Relaxed structures: amorphous SiO2/HfO2 with an oxide layer of 75% V and 25% Ra

Each slab has the added oxide between SiO2 below and HfO2 above. Learned potentials melted, quenched and relaxed it. DFT then relaxed only its middle, for up to 12 steps.

A slab (Hf24O113Ra2Si24V6), relaxed in r2SCAN:
169
Lattice="10.5 0 0 0 10.5 0 0 0 30" pbc="T T F"
O 3.696 0.195 5.251
O 1.957 2.213 5.289
O 0.95 10.071 5.338
O 6.264 9.827 5.451
O 7.103 7.134 5.624
O 8.821 9.131 5.634
Si 2.177 0.62 5.711
O 6.562 4.452 5.719
O 9.173 5.46 5.715
O 1.336 4.87 5.805
O 0.394 7.495 5.966
Si 5.102 0.3 6.107
O 3.919 3.954 6.064
Si 7.304 8.705 6.079
Si 10.387 9.056 6.122
O 5.554 1.892 6.227
Si 2.313 3.588 6.155
Si 7.601 5.665 6.161
Si 0.138 5.901 6.316
Si 5.445 3.518 6.521
O 2.238 0.575 7.319
O 4.855 10.169 7.592
O 2.057 3.175 7.702
O 6.982 8.707 7.693
O 10.259 9.547 7.665
O 7.612 5.646 7.784
O 0.058 5.784 7.93
O 5.776 3.847 8.111
Si 1.889 1.726 8.387
O 4.657 7.613 8.497
Si 5.565 8.991 8.457
O 0.335 1.472 8.783
O 2.095 7.112 8.839
Si 6.919 4.729 8.915
Si 10.296 10.442 8.993
Si 0.835 6.177 9.257
O 3.156 1.611 9.351
Si 3.461 7.388 9.668
O 8.959 10.46 9.874
O 7.842 3.95 10.039
O 5.849 9.482 9.979
O 0.945 9.816 10.004
O 1.411 4.877 10.058
O 6.27 5.71 10.063
O 10.248 7.008 10.109
O 3.191 8.715 10.627
O 3.611 6.087 10.675
Si 3.601 1.802 10.874
Si 2.667 4.806 11.101
O 5.063 1.205 11.207
O 3.478 3.394 11.155
Si 7.258 5.016 11.181
Si 2.057 9.775 11.175
Si 5.859 10.297 11.384
Si 8.805 10.175 11.476
O 2.591 0.767 11.598
Si 9.546 7.119 11.553
O 8.326 6.079 11.683
O 7.343 0.217 11.822
O 8.933 8.586 11.755
O 6.359 4.387 12.385
O 9.835 0.43 12.469
O 2.029 4.884 12.582
O 0.189 6.754 12.611
O 1.425 9.419 12.631
O 5.356 9.352 12.623
O 8.872 4.006 13.342
Si 1.229 5.934 13.508
O 5.659 6.85 13.493
Si 0.48 10.431 13.516
V 5.814 5.156 13.864
Si 5.668 8.45 13.931
O 2.308 6.916 14.136
O 1.081 1.339 14.178
O 8.657 6.693 14.338
O 4.386 4.522 14.432
V 9.018 5.007 14.568
O 0.384 5.176 14.718
O 7.07 8.75 14.71
O 0.026 9.581 14.794
O 4.516 8.6 15.047
O 6.956 4.866 15.07
O 3.228 2.372 15.732
V 1.602 1.924 15.773
Hf 3.239 7.186 15.8
V 8.321 7.891 15.763
O 9.027 4.414 16.281
O 10.133 7.234 16.411
Hf 3.951 4.218 16.521
O 2.292 5.469 16.642
O 4.733 6.097 16.719
Hf 0.355 9.193 16.732
O 8.721 9.257 16.709
O 1.448 0.601 16.794
O 0.934 3.166 16.809
O 7.412 6.948 16.782
O 2.177 8.425 16.808
O 5.766 3.542 17.092
Hf 0.299 5.412 17.073
Hf 7.304 4.865 17.417
Ra 5.482 9.236 17.568
O 3.606 3.512 18.436
O 9.308 5.147 18.552
O 0.91 6.747 18.731
O 6.672 0.735 18.809
O 7.405 3.326 18.837
O 0.448 9.372 18.834
O 3.728 0.989 18.851
Hf 5.511 2.322 18.928
Hf 1.899 2.41 18.918
O 0.021 1.569 18.994
O 6.63 5.88 19.105
O 3.293 8.341 19.215
O 0.965 4.099 19.486
V 1.668 8.204 19.528
O 7.146 8.517 19.491
Hf 9.246 3.15 19.562
Ra 3.773 5.604 20.064
V 7.072 7.047 20.279
Hf 10.365 5.802 20.462
Hf 7.194 0.018 20.641
Hf 10.491 0.22 20.562
Hf 3.566 0.134 20.675
O 2.004 1.774 20.829
O 8.777 1.668 20.906
O 5.32 2.16 20.868
O 8.8 7.011 20.89
O 1.779 9.616 20.851
O 8.957 9.632 20.854
O 5.316 9.851 20.855
O 1.589 7.082 20.979
O 5.553 7.213 21.034
O 9.244 4.315 21.062
O 0.116 0.726 22.64
O 3.613 0.727 22.639
O 7.118 0.727 22.639
O 0.118 5.976 22.638
O 3.621 5.977 22.639
O 7.122 5.977 22.636
O 0.121 3.254 22.837
O 3.622 3.254 22.839
O 7.124 3.255 22.836
O 0.121 8.504 22.834
O 3.621 8.505 22.833
O 7.119 8.504 22.831
Hf 1.87 2.142 23.125
Hf 5.373 2.144 23.124
Hf 8.871 2.142 23.125
Hf 1.871 7.393 23.121
Hf 5.37 7.393 23.119
Hf 8.87 7.392 23.118
Hf 0.121 4.728 24.225
Hf 3.622 4.728 24.226
Hf 7.124 4.732 24.224
Hf 0.119 9.979 24.224
Hf 3.619 9.98 24.224
Hf 7.119 9.977 24.223
O 1.868 0.774 24.598
O 5.367 0.775 24.595
O 8.869 0.775 24.6
O 5.374 3.584 24.65
O 8.872 3.585 24.65
O 1.872 6.024 24.594
O 5.373 6.025 24.593
O 8.87 6.028 24.596
O 1.87 8.833 24.646
O 5.37 8.833 24.647
O 8.868 8.834 24.643
O 1.87 3.582 24.653

A slab (Hf24O113Ra2Si24V6), relaxed in r2SCAN:
169
Lattice="10.5 0 0 0 10.5 0 0 0 30" pbc="T T F"
O 8.274 3.358 5.212
O 6.327 1.685 5.293
O 5.627 4.313 5.527
O 10.084 5.055 5.621
O 4.597 10.316 5.653
O 1.891 0.118 5.752
Si 6.782 3.162 5.784
O 0.167 2.249 5.926
Si 9.652 3.538 6.068
O 1.067 7.062 6.074
O 9.02 7.674 6.093
O 9.786 10.264 6.053
Si 5.993 0.391 6.221
O 7.184 9.766 6.155
O 3.271 8.268 6.293
O 3.303 5.57 6.368
Si 10.114 6.482 6.431
Si 3.222 9.884 6.373
Si 0.534 0.724 6.455
Si 8.67 9.215 6.584
Si 4.653 4.762 6.793
Si 2.508 6.942 6.785
O 6.888 3.154 7.412
O 4.352 3.371 7.629
O 5.704 0.952 7.745
O 9.363 3.619 7.651
O 5.41 5.811 7.759
O 3.261 10.345 7.925
O 9.987 6.098 8.023
O 0.81 0.624 8.085
Si 5.638 2.513 8.218
O 8.748 9.251 8.205
O 2.224 7.022 8.378
Si 9.175 4.836 8.69
O 6.569 7.898 8.703
Si 2.168 0.381 8.975
O 7.698 5.417 8.954
Si 6.348 6.304 8.959
O 2.302 4.519 9.124
Si 7.663 8.992 9.39
O 2.63 1.885 9.548
Si 2.043 6.048 9.625
O 5.809 2.329 9.791
O 7.042 10.418 9.826
O 9.591 4.119 10.063
Si 2.596 3.345 10.233
O 2.115 9.987 10.342
O 5.714 5.814 10.375
Si 5.954 0.868 10.533
O 0.7 6.004 10.542
O 4.604 0.004 10.578
O 3.173 6.588 10.606
O 8.388 8.507 10.775
O 3.936 3.823 11.021
Si 0.164 4.582 11.155
O 1.357 3.494 11.295
Si 5.061 4.897 11.548
Si 3.336 10.022 11.457
O 6.343 1.317 12.019
Si 3.329 7.003 12.149
O 3.636 8.578 12.114
O 6.145 3.992 12.341
Si 8.819 8.793 12.325
O 9.886 4.766 12.548
O 10.364 8.34 12.516
O 4.472 5.968 12.643
O 3.121 0.548 12.701
O 8.642 10.305 12.925
O 1.969 6.718 12.976
Si 6.307 2.557 13.057
O 7.856 7.871 13.263
Si 0.859 7.717 13.634
O 7.799 2.529 13.721
O 10.358 1.701 13.774
V 8.907 1.18 14.044
O 5.108 2.241 14.126
O 5.231 10.024 14.103
V 4.158 0.676 14.179
V 9.503 5.18 14.201
O 10.442 6.642 14.517
O 1.638 8.773 14.506
O 7.888 5.591 14.61
V 7.538 7.376 14.926
O 5.924 7.446 15.144
O 10.03 4.114 15.272
O 3.323 0.496 15.675
O 8.704 1.023 15.827
O 8.33 8.559 15.885
O 4.341 5.128 16.16
O 0.493 10.423 16.288
Ra 1.744 5.391 16.424
Hf 2.269 9.192 16.399
O 3.736 7.935 16.583
Hf 5.13 6.612 16.935
O 7.482 6.494 17.008
O 0.883 7.86 17.016
V 9.923 0.816 17.093
O 0.406 2.193 17.325
Ra 4.451 2.697 17.535
O 7.262 3.066 17.945
Hf 8.283 8.255 17.934
Hf 7.798 4.944 18.261
O 9.454 9.915 18.326
O 5.706 5.276 18.502
O 2.213 9.549 18.522
O 6.519 8.781 18.569
O 2.253 4.076 18.716
O 2.599 6.606 18.724
O 9.705 4.484 18.794
O 9.615 7.182 18.985
Hf 1.119 7.858 19.008
O 9.214 1.729 19.101
O 6.032 1.171 19.156
O 2.7 1.625 19.294
Hf 0.92 2.699 19.277
V 7.512 2.151 19.52
O 7.726 5.893 20.082
Hf 6.206 9.952 20.245
Hf 2.646 5.32 20.305
Hf 2.453 10.486 20.305
Hf 9.527 0 20.424
Hf 5.688 5.415 20.529
Hf 9.779 5.585 20.468
O 0.671 1.155 20.642
O 7.446 3.472 20.602
O 0.982 6.533 20.678
O 4.242 6.6 20.735
O 0.74 9.15 20.708
O 4.286 9.581 20.724
O 7.72 0.898 20.831
O 4.307 3.962 20.785
O 7.945 8.962 20.827
O 0.729 3.967 20.873
O 2.535 4.975 22.483
O 6.036 4.979 22.485
O 9.527 4.979 22.485
O 2.535 10.224 22.479
O 6.036 10.227 22.48
O 9.526 10.228 22.48
O 2.538 2.449 22.674
O 6.04 2.451 22.68
O 9.537 2.452 22.678
O 2.537 7.698 22.676
O 6.037 7.7 22.68
O 9.536 7.701 22.678
Hf 0.788 3.564 22.966
Hf 4.288 3.564 22.965
Hf 7.787 3.569 22.969
Hf 0.788 8.812 22.962
Hf 4.289 8.813 22.963
Hf 7.787 8.818 22.966
Hf 2.538 0.977 24.061
Hf 6.038 0.978 24.065
Hf 9.536 0.979 24.064
Hf 2.538 6.227 24.066
Hf 6.038 6.228 24.07
Hf 9.536 6.229 24.069
O 0.786 4.933 24.437
O 4.287 4.933 24.439
O 7.785 4.935 24.447
O 0.785 10.183 24.431
O 4.287 10.182 24.434
O 7.786 10.184 24.442
O 0.789 2.124 24.491
O 4.287 2.123 24.492
O 7.789 2.126 24.492
O 0.788 7.375 24.492
O 4.287 7.375 24.493
O 7.789 7.377 24.494

A slab (Hf24O113Ra2Si24V6), relaxed in r2SCAN:
169
Lattice="10.5 0 0 0 10.5 0 0 0 30" pbc="T T F"
O 10.432 10.447 5.033
O 2.629 0.649 5.134
O 0.204 5.222 5.131
O 7.85 9.579 5.156
O 0.784 2.546 5.311
O 2.8 4.302 5.251
O 8.093 5.905 5.322
O 5.471 4.987 5.363
O 6.049 7.687 5.515
O 9.876 7.841 5.484
O 5.212 10.276 5.53
Si 1.084 0.961 5.615
Si 1.238 4.073 5.712
Si 9.383 9.387 5.726
O 4.524 2.376 5.846
Si 6.55 6.152 5.829
Si 9.622 6.257 5.832
Si 4.257 4.004 5.946
Si 6.425 9.243 5.914
Si 4.026 0.804 6.002
O 1.032 0.646 7.202
O 1.184 4.244 7.324
O 9.28 9.691 7.331
O 6.723 6.075 7.423
O 3.598 0.367 7.536
O 4.113 4.438 7.503
O 9.85 6.064 7.45
O 6.734 9.429 7.516
Si 2.177 0.593 8.325
Si 0.467 5.274 8.344
Si 8.024 10.09 8.28
O 7.815 1.216 8.37
O 5.628 2.714 8.65
Si 4.737 4.034 8.933
Si 6.309 6.481 8.885
O 2.273 2.043 9
O 1.558 6.274 9.022
O 5.235 7.676 9.135
Si 6.821 1.963 9.443
O 10.365 4.386 9.566
O 5.675 5.169 9.564
O 1.882 10.085 9.576
O 7.649 6.831 9.694
O 8.158 9.479 9.742
O 3.633 3.857 10.091
O 6.08 0.84 10.327
Si 2.772 2.545 10.444
O 7.61 3.015 10.4
Si 1.832 6.673 10.584
Si 4.713 7.878 10.662
O 3.398 6.974 10.868
O 1.042 8.02 10.914
O 4.454 9.429 10.994
Si 1.235 9.615 11.021
Si 0.411 4.14 11.091
O 10.212 10.152 11.148
O 3.671 1.459 11.213
Si 8.765 9.472 11.233
O 1.468 2.933 11.294
Si 7.498 6.885 11.301
Si 4.908 0.445 11.359
O 1.177 5.511 11.514
Si 8.036 3.806 11.745
O 5.933 7.35 11.67
O 7.704 5.393 11.815
O 8.603 7.946 11.812
O 9.634 3.705 11.967
O 7.877 10.38 12.2
O 1.96 10.002 12.409
O 5.477 0.517 12.878
O 3.684 4.949 12.948
O 7.22 3.245 13.04
Si 6.846 10.328 13.429
O 3.447 8.399 13.748
O 6.463 8.865 13.989
O 2.672 1.117 14.188
V 2.403 9.698 14.204
V 7.199 4.365 14.444
O 6.059 5.677 14.374
Hf 5.122 7.481 14.391
V 3.5 4.606 14.488
O 8.659 5.033 14.496
O 7.689 0.554 14.628
O 0.832 9.169 14.796
O 1.957 3.799 14.86
O 4.442 3.246 15.056
O 3.655 6.098 15.411
V 2.5 2.151 15.505
O 3.092 9.856 15.814
O 7.086 3.46 15.92
O 10.351 6.893 15.965
O 5.77 0.593 16.149
V 10.347 8.484 16.146
O 8.699 9.041 16.06
O 1.033 1.821 16.19
O 4.99 8.063 16.242
V 7.525 10.454 16.288
Ra 10.14 4.26 16.547
Hf 5.398 2.802 16.877
O 3.546 1.792 16.981
O 8.426 1.007 17.176
Hf 4.553 9.839 17.239
Hf 3.983 6.448 17.458
O 4.991 4.568 17.742
O 2.292 5.248 17.74
O 0.463 8.803 17.747
O 6.71 9.51 17.765
O 3.306 8.281 18.16
O 6.165 1.727 18.43
O 5.79 6.873 18.424
Ra 1.3 1.127 18.778
O 10.382 4.885 19.154
O 8.818 7.343 19.213
Hf 7.999 0.941 19.322
O 9.406 2.346 19.289
Hf 7.058 8.121 19.296
O 4.142 10.367 19.342
O 7.41 4.607 19.482
Hf 1.868 4.994 19.613
Hf 10.415 8.346 19.681
O 9.352 10.011 19.711
Hf 5.515 5.135 19.802
O 3.697 6.281 19.785
O 4.434 3.339 20.016
Hf 5.199 1.607 20.185
Hf 3.329 8.475 20.16
Hf 9.041 4.002 20.274
O 1.569 3.152 20.423
O 1.281 6.826 20.375
O 1.598 9.568 20.396
O 6.73 9.953 20.413
O 7.154 2.103 20.748
O 6.536 6.816 20.774
O 4.763 8.639 21.737
O 10.317 4.724 21.972
O 5.14 4.976 22.013
O 10.37 8.18 22.076
O 10.492 1.133 22.175
O 5.23 1.257 22.223
O 2.496 4.761 22.225
O 2.418 8.223 22.165
O 2.435 1.105 22.311
Hf 1.595 2.969 22.452
O 7.69 4.462 22.515
Hf 1.389 6.423 22.471
Hf 1.307 9.919 22.535
Hf 6.422 9.918 22.458
Hf 6.631 6.288 22.642
O 7.666 8.313 22.686
O 7.741 0.829 23.11
Hf 6.543 2.767 23.601
Hf 3.905 8.196 23.58
Hf 9.269 4.647 23.698
Hf 4.025 4.897 23.734
Hf 9.327 7.989 23.736
Hf 3.957 1.01 23.832
Hf 9.502 1.31 23.831
O 3.181 2.974 23.903
O 0.266 2.973 23.978
O 0.075 6.399 24.04
O 5.254 6.726 24.016
O 5.2 9.733 24.028
O 2.762 6.514 24.069
O 2.651 9.856 24.141
O 8.135 6.339 24.159
O 10.174 9.884 24.184
O 8.353 2.919 24.54
O 5.713 4.252 24.52
O 5.483 1.7 24.84

A slab (Hf24O113Ra2Si24V6), relaxed in r2SCAN:
169
Lattice="10.5 0 0 0 10.5 0 0 0 30" pbc="T T F"
O 8.019 7.15 5.177
O 6.321 9.27 5.282
O 5.318 6.712 5.428
O 8.17 0.663 5.632
O 4.869 4.063 5.569
O 5.598 1.404 5.804
O 0.346 6.641 5.824
Si 6.573 7.713 5.755
O 3.066 2.214 5.982
Si 6.651 0.181 6.069
O 2.818 5.676 6.075
O 0.367 1.914 6.22
Si 4.449 5.534 6.169
Si 9.285 6.987 6.215
Si 4.62 2.615 6.302
O 8.524 3.012 6.401
Si 9.27 1.555 6.497
O 1.88 10.378 6.547
Si 1.857 1.486 6.779
Si 1.638 6.504 6.826
O 9.398 8.479 6.867
O 8.886 5.684 7.098
O 2.342 7.92 7.146
O 6.735 7.722 7.374
Si 8.494 4.187 7.514
O 6.513 10.289 7.667
O 9.37 0.597 7.82
O 4.791 5.529 7.764
Si 1.972 9.331 7.78
O 4.869 2.918 7.903
Si 9.541 9.507 8.123
O 7.057 4.287 8.214
O 1.124 5.967 8.292
O 2.27 1.735 8.367
O 9.59 3.572 8.542
Si 6.81 8.898 8.484
Si 5.484 4.293 8.559
O 0.569 9.319 8.617
O 3.149 9.835 8.772
O 8.322 9.049 9.111
Si 3.097 0.832 9.517
O 5.732 8.549 9.63
Si 1.195 5.481 9.808
O 2.025 4.074 9.931
O 5.421 4.583 10.108
O 4.573 0.866 10.243
Si 9.565 3.711 10.168
O 10.209 5.193 10.422
O 1.842 6.689 10.627
O 2.264 1.417 10.802
O 0.026 2.605 10.834
O 8.14 3.501 10.849
Si 1.606 2.88 10.991
Si 5.344 8.279 11.179
Si 5.538 5.287 11.557
O 6.047 6.844 11.563
O 3.804 7.996 11.597
Si 5.23 0.743 11.754
O 6.472 1.77 11.789
O 5.726 9.675 11.943
Si 2.414 7.285 11.997
O 4.044 5.111 12.074
Si 7.339 3.075 12.19
O 1.919 3.551 12.433
O 6.481 4.418 12.52
O 1.512 8.52 12.546
O 4.268 1.143 13.011
Si 2.893 4.672 13.12
O 2.233 6.183 13.206
O 8.162 2.821 13.535
O 10.055 9.855 13.6
Si 0.678 8.682 13.883
O 10.39 7.313 14.384
O 7.473 0.31 14.482
O 3.414 3.965 14.451
O 1.621 1.74 14.668
Hf 3.792 1.943 14.745
V 9.039 10.405 14.915
O 1.529 8.956 15.244
O 5.58 2.445 15.307
Hf 7.473 2.368 15.346
O 9.627 1.491 15.501
O 3.641 0.311 16.045
V 0.769 2.131 15.999
O 1.832 6.069 16.046
V 0.398 7.119 16.044
O 8.911 9.184 15.979
O 0.276 3.855 16.108
O 8.055 3.939 16.571
Ra 6.005 9.461 16.562
O 2.569 3.049 16.745
O 9.809 6.086 16.75
O 7.48 1.238 17.042
Hf 2.373 9.607 17.014
V 2.382 4.703 17.102
O 1.071 0.933 17.221
V 9.496 4.15 17.391
O 0.664 8.104 17.502
O 3.729 8.265 17.561
O 3.805 5.27 17.726
O 9.796 2.662 18.174
O 1.343 4.929 18.559
O 9.256 5.145 18.889
O 5.92 0.443 19.044
Hf 7.756 1.212 18.958
O 2.087 10.169 19.024
O 9.401 0.094 19.119
Hf 4.188 6.94 19.114
O 5.965 8.204 19.068
O 6.052 5.853 19.185
Hf 0.245 6.803 19.166
O 8.75 7.67 19.184
Hf 0.814 1.338 19.411
O 2.163 7.283 19.5
O 2.417 2.558 19.673
V 7.233 6.969 19.841
O 7.687 2.923 19.95
Ra 5.067 3.056 20.224
Hf 9.068 4.126 20.65
Hf 1.885 4.258 20.566
Hf 5.598 9.652 20.593
O 0.141 2.905 20.672
O 3.592 5.295 20.714
O 0.275 8.205 20.678
O 4.084 8.202 20.732
Hf 2.224 9.08 20.681
Hf 9.105 9.315 20.664
O 7.494 0.248 21.039
O 0.297 5.534 20.992
O 0.519 0.202 21.087
O 3.926 0.231 21.122
O 7.677 5.693 21.073
O 7.261 8.218 21.112
O 2.144 4.33 22.728
O 5.64 4.332 22.73
O 9.149 4.334 22.73
O 2.14 9.582 22.722
O 5.65 9.583 22.724
O 9.144 9.584 22.723
O 2.148 1.61 22.911
O 5.643 1.611 22.916
O 9.146 1.61 22.916
O 2.146 6.856 22.92
O 5.645 6.858 22.918
O 9.143 6.859 22.919
Hf 0.396 0.491 23.203
Hf 3.894 0.492 23.201
Hf 7.394 0.493 23.204
Hf 0.394 5.74 23.213
Hf 3.894 5.739 23.213
Hf 7.393 5.742 23.21
Hf 2.147 3.075 24.309
Hf 5.644 3.075 24.311
Hf 9.147 3.075 24.309
Hf 2.144 8.326 24.307
Hf 5.645 8.327 24.307
Hf 9.144 8.33 24.308
O 0.398 1.925 24.729
O 3.894 1.922 24.736
O 7.394 1.928 24.732
O 0.399 4.368 24.687
O 3.89 4.366 24.686
O 7.395 4.369 24.681
O 0.393 7.178 24.735
O 3.897 7.176 24.739
O 7.393 7.179 24.736
O 0.394 9.62 24.678
O 3.892 9.616 24.669
O 7.396 9.622 24.679

A slab (Hf24O113Ra2Si24V6), relaxed in r2SCAN:
169
Lattice="10.5 0 0 0 10.5 0 0 0 30" pbc="T T F"
O 5.676 0.878 5.147
O 5.989 3.707 5.279
O 4.788 8.552 5.363
O 7.83 5.786 5.554
O 5.156 6.067 5.91
Si 5.959 2.256 6.029
O -0.001 6.681 6.002
O 2.629 6.923 6.041
Si 5.198 10.013 5.966
Si 6.423 5.077 6.055
Si 4.192 7.309 6.269
O 2.158 2.069 6.423
O 1.403 4.589 6.418
Si 8.938 6.659 6.409
O 8.448 8.192 6.402
O 8.978 0.225 6.637
O 3.774 10.405 6.635
O 7.445 2.252 6.652
Si 1.363 6.176 6.742
O 10.113 2.678 6.945
O 6.44 9.789 6.987
O 4.737 2.256 7.129
Si 1.163 3.161 7.105
Si 3.377 1.341 7.219
Si 8.837 1.728 7.25
Si 8.029 9.513 7.195
O 6.666 4.734 7.649
O 8.926 6.031 7.92
O 4.245 7.67 7.866
O 1.363 6.406 8.37
O 6.693 7.176 8.49
Si 7.486 5.762 8.603
O 2.813 1.052 8.716
O 1.645 3.34 8.661
O 8.263 9.516 8.805
O 8.643 1.626 8.857
Si 5.213 7.354 9.107
Si 8.27 0.34 9.725
Si 2.39 2.275 9.685
Si 0.852 6.699 9.89
O 0.088 8.14 9.922
O 7.493 5.112 10.038
O 4.495 6.257 10.067
O 5.692 8.453 10.276
O 3.729 2.876 10.361
O 10.401 5.528 10.539
O 9.687 0.141 10.629
O 7.037 0.531 10.681
O 1.437 1.617 10.826
O 2.125 6.986 10.833
O 9.762 2.954 11.032
O 8.381 8.357 11.143
Si 9.882 8.934 11.134
Si 10.442 1.555 11.441
Si 3.504 6.403 11.403
Si 6.78 8.181 11.488
Si 7.002 5.119 11.585
Si 4.188 3.622 11.737
O 5.768 4.061 11.74
Si 9.887 4.464 11.682
O 3.228 4.889 11.861
O 6.626 6.642 11.976
O 4.836 0.488 12.058
Si 6.495 0.383 12.245
O 8.395 4.735 12.324
O 0.219 9.121 12.453
O 6.597 9.297 12.626
O 4.02 7.163 12.727
O 10.238 1.126 12.935
O 0.45 4.44 12.886
O 3.745 2.709 13.012
O 7.098 1.459 13.176
V 3.832 0.975 13.356
O 2.473 10.375 13.473
V 0.723 10.3 13.865
O 5.593 5.31 14.299
V 4.669 6.651 14.392
V 0.317 4.684 14.681
O 4.596 0.91 14.777
O 10.181 6.089 15.027
O 5.638 7.999 14.997
O 0.336 9.309 15.028
O 0.958 1.268 15.068
Ra 6.822 2.882 15.261
O 9.711 3.391 15.275
O 3.514 6.312 15.545
O 1.731 4.43 15.588
Si 10.333 2.025 15.964
O 9.026 1.146 16.259
O 6.756 10.322 16.326
V 6.038 8.808 16.536
Ra 2.907 0.685 17.015
Hf 2.995 4.895 17.204
O 0.607 2.361 17.339
O 7.106 7.853 17.372
O 4.495 8.907 17.367
O 4.058 3.25 17.474
Hf 8.143 0.502 17.954
O 6.949 2.389 18.021
O 4.165 6.051 18.201
O 9.288 9.51 18.678
O 1.856 4.329 18.817
O 1.863 6.913 18.871
O 2.179 9.406 18.931
O 6.608 10.063 18.872
O 9.077 4.293 18.968
Hf 3.734 7.861 19.021
Hf 0.324 2.966 19.249
O 9.274 7.024 19.178
O 6.217 4.457 19.299
O 8.998 1.824 19.358
Hf 4.806 2.947 19.384
V 7.744 3.184 19.46
Hf 0.398 8.239 19.466
Hf 7.611 8.193 19.463
O 5.678 7.596 19.604
O 4.048 1.086 19.678
O 1.423 1.619 20.011
O 6.357 1.995 20.384
Hf 2.084 5.521 20.544
Hf 2.34 0.036 20.638
Hf 5.789 0.087 20.634
Hf 9.253 5.586 20.664
Hf 5.589 5.855 20.659
O 3.697 6.704 20.812
O 4.027 4.094 20.867
O 7.496 6.555 20.896
O 0.435 4.121 21.008
O 0.487 6.701 20.954
O 4.077 9.405 21.004
O 7.864 3.893 21.093
O 7.369 9.331 21.12
O 0.708 9.357 21.063
O 2.271 0.035 22.737
O 5.771 0.038 22.738
O 9.263 0.04 22.739
O 2.272 5.285 22.737
O 5.769 5.288 22.736
O 9.263 5.288 22.737
O 2.276 2.759 22.929
O 5.776 2.761 22.934
O 9.275 2.763 22.934
O 2.276 8.009 22.93
O 5.776 8.012 22.935
O 9.274 8.013 22.934
Hf 0.525 3.875 23.221
Hf 4.025 3.876 23.221
Hf 7.524 3.878 23.224
Hf 0.526 9.125 23.221
Hf 4.026 9.126 23.222
Hf 7.524 9.129 23.226
Hf 2.276 1.29 24.321
Hf 5.775 1.291 24.324
Hf 9.274 1.292 24.323
Hf 2.276 6.539 24.319
Hf 5.776 6.539 24.323
Hf 9.274 6.542 24.322
O 7.521 -0.001 24.698
O 0.528 2.437 24.747
O 4.023 2.438 24.748
O 7.526 2.441 24.75
O 0.522 5.246 24.689
O 4.025 5.245 24.692
O 7.52 5.248 24.696
O 0.528 7.687 24.747
O 4.025 7.687 24.748
O 0.522 10.496 24.691
O 4.026 10.496 24.694
O 7.527 7.69 24.75
